Relaxed surfaces of Zr4Co3Ni (Im-3m)

Miller indices refer to the conventional cell with roughly a = 6.4 Å. A slab's termination, or an adsorbate's site, needn't be the most stable one. Unless it was free, the lattice is the bulk crystal's, which may come from another functional.

A (110) slab (9 Co, 3 Ni and 12 Zr atoms, net moment 5.7 μB), relaxed in r2SCAN with the first 8 atoms held:
24
Lattice="5.5526 0 0 -1.8509 5.235 0 0 0 26.3342" pbc="T T F"
Zr 0.925 1.309 12.034
Co 3.702 1.309 12.034
Co 0 3.926 12.034
Zr 2.776 3.926 12.034
Ni 0 0 14.3
Zr 2.776 0 14.3
Zr -0.925 2.618 14.3
Co 1.851 2.618 14.3
Zr 0.919 1.3 7.424
Zr 2.783 3.935 7.424
Co 3.72 1.296 7.747
Co -0.018 3.939 7.747
Ni 1.851 2.618 9.591
Co 0 0 9.712
Zr 2.776 0 9.755
Zr -0.925 2.618 9.755
Zr 0.917 1.297 16.56
Zr 2.784 3.938 16.56
Co 3.692 1.316 16.651
Co 0.01 3.919 16.651
Ni 1.851 2.618 18.539
Co 0 0 18.597
Zr 2.776 0 18.876
Zr -0.925 2.618 18.876

A (211) slab (12 Co, 4 Ni and 16 Zr atoms, net moment 7.8 μB), relaxed in r2SCAN with the first 12 atoms held:
32
Lattice="5.5526 0 0 0 9.0673 0 0 0 25.4701" pbc="T T F"
Co 1.851 2.267 11.426
Zr 4.627 2.267 11.426
Co 1.851 6.8 11.426
Zr 4.627 6.8 11.426
Co 0 0 12.735
Zr 2.776 0 12.735
Ni 0 4.534 12.735
Zr 2.776 4.534 12.735
Zr 0.925 2.267 14.044
Co 3.702 2.267 14.044
Zr 0.925 6.8 14.044
Co 3.702 6.8 14.044
Zr 4.765 0 7.614
Co 2.175 0 7.887
Zr 2.839 2.33 8.779
Zr 2.839 6.737 8.779
Co 0.031 2.082 9.056
Co 0.031 6.985 9.056
Zr 0.814 4.534 9.95
Ni 3.783 0 10.03
Zr 1.029 0 10.169
Co 3.579 4.534 10.231
Ni 2.087 0 15.205
Zr 4.563 4.534 15.282
Co 1.814 4.534 15.38
Zr 4.836 0 15.541
Co 5.536 2.491 16.419
Co 5.536 6.576 16.419
Zr 2.726 2.192 16.669
Zr 2.726 6.875 16.669
Ni 3.455 4.534 17.523
Zr 0.767 4.534 17.832

A (321) slab (18 Co, 6 Ni and 24 Zr atoms, net moment 13.4 μB), relaxed in r2SCAN with the first 16 atoms held:
48
Lattice="5.5526 0 0 -1.8509 13.8506 0 0 0 24.4246" pbc="T T F"
Zr 0.925 3.463 10.927
Co 3.702 3.463 10.927
Co 0 10.388 10.927
Zr 2.776 10.388 10.927
Co 1.851 0.989 11.784
Zr 4.627 0.989 11.784
Zr 0.925 7.915 11.784
Ni 3.702 7.915 11.784
Co 1.851 5.441 12.641
Zr 4.627 5.441 12.641
Zr 0.925 12.367 12.641
Co 3.702 12.367 12.641
Ni 0 2.968 13.497
Zr 2.776 2.968 13.497
Zr -0.925 9.893 13.497
Co 1.851 9.893 13.497
Zr 0.977 6.515 7.628
Zr 2.876 13.398 7.597
Co 3.978 6.268 7.809
Co 0.296 13.202 7.853
Zr 4.744 3.891 8.332
Zr 1.011 10.817 8.297
Ni 1.893 4.168 8.618
Co 3.718 11.063 8.614
Zr 2.675 1.535 9.081
Zr -1.027 8.472 9.06
Co -0.122 1.435 9.342
Co 1.729 8.372 9.342
Co 0.063 5.941 10.032
Ni 1.907 12.852 9.992
Zr 2.856 5.95 10.08
Zr -0.852 12.861 10.091
Zr 0.845 0.505 14.326
Zr 2.725 7.422 14.311
Co 3.639 0.47 14.376
Co -0.045 7.41 14.399
Ni 0.197 11.93 15.041
Co 3.828 5.012 15.085
Zr 1.022 4.904 15.338
Zr 2.933 11.828 15.36
Co 1.821 2.291 15.803
Co 3.683 9.195 15.813
Zr 4.53 2.544 16.11
Zr 0.835 9.482 16.092
Co 5.275 0.184 16.601
Ni 1.653 7.107 16.551
Zr 4.479 6.906 16.806
Zr 0.855 13.832 16.789

A (111) slab (18 Co, 6 Ni and 24 Zr atoms, net moment 13.2 μB), relaxed in r2SCAN with the first 20 atoms held:
48
Lattice="9.0673 0 0 4.5337 7.8525 0 0 0 26.1052" pbc="T T F"
Zr 4.534 2.618 11.202
Zr 9.067 2.618 11.202
Zr 6.8 6.544 11.202
Zr 11.334 6.544 11.202
Ni 0 0 12.127
Co 4.534 0 12.127
Co 2.267 3.926 12.127
Co 6.8 3.926 12.127
Zr 2.267 1.309 13.053
Zr 6.8 1.309 13.053
Zr 4.534 5.235 13.053
Zr 9.067 5.235 13.053
Ni 4.534 2.618 13.978
Co 9.067 2.618 13.978
Co 6.8 6.544 13.978
Co 11.334 6.544 13.978
Zr 0 0 14.903
Zr 4.534 0 14.903
Zr 2.267 3.926 14.903
Zr 6.8 3.926 14.903
Zr 6.794 1.24 7.679
Zr 4.471 5.263 7.679
Co 8.79 2.448 8.673
Ni 4.704 2.716 8.675
Co 6.514 6.388 8.673
Co 11.51 6.645 8.701
Zr 0.079 0.046 9.329
Zr 11.257 3.888 9.28
Zr 6.875 3.969 9.311
Zr 8.996 7.805 9.28
Co 6.733 1.278 10.258
Co 4.473 5.192 10.258
Co 2.318 1.338 10.38
Ni 9.131 5.272 10.405
Co 6.766 1.265 15.734
Co 4.479 5.227 15.734
Co 2.332 1.346 15.857
Ni 9.2 5.312 15.89
Zr 8.992 2.599 16.756
Zr 6.747 6.488 16.756
Zr 4.619 2.667 16.866
Zr 11.413 6.589 16.866
Co 7.046 4.068 17.34
Ni 0.195 0.113 17.354
Co 11.176 3.815 17.455
Co 8.892 7.771 17.455
Zr 2.328 1.344 18.433
Zr 9.073 5.239 18.48
